Relaxed crystal structures

PtSO4 (C2/c), relaxed in r2SCAN:
{"group": "C2/c", "cell": {"a": 6.865, "b": 6.964, "c": 7.529, "beta": 106.39}, "sites": [["Pt", "4c", 0.25, 0.25, 0], ["S", "4e", 0, 0.0712, 0.25], ["O", "8f", 0.0051, 0.1916, 0.0889], ["O", "8f", 0.1885, 0.0457, 0.8007]]}

LiSO3Cl (C2/m), relaxed in r2SCAN:
{"group": "C2/m", "cell": {"a": 8.554, "b": 7.541, "c": 6.404, "beta": 92.8}, "sites": [["Li", "4g", 0, 0.1925, 0], ["S", "4i", 0.2942, 0, 0.2107], ["Cl", "4i", 0.27, 0, 0.5255], ["O", "4i", 0.133, 0, 0.1234], ["O", "8j", 0.1237, 0.3383, 0.8309]]}
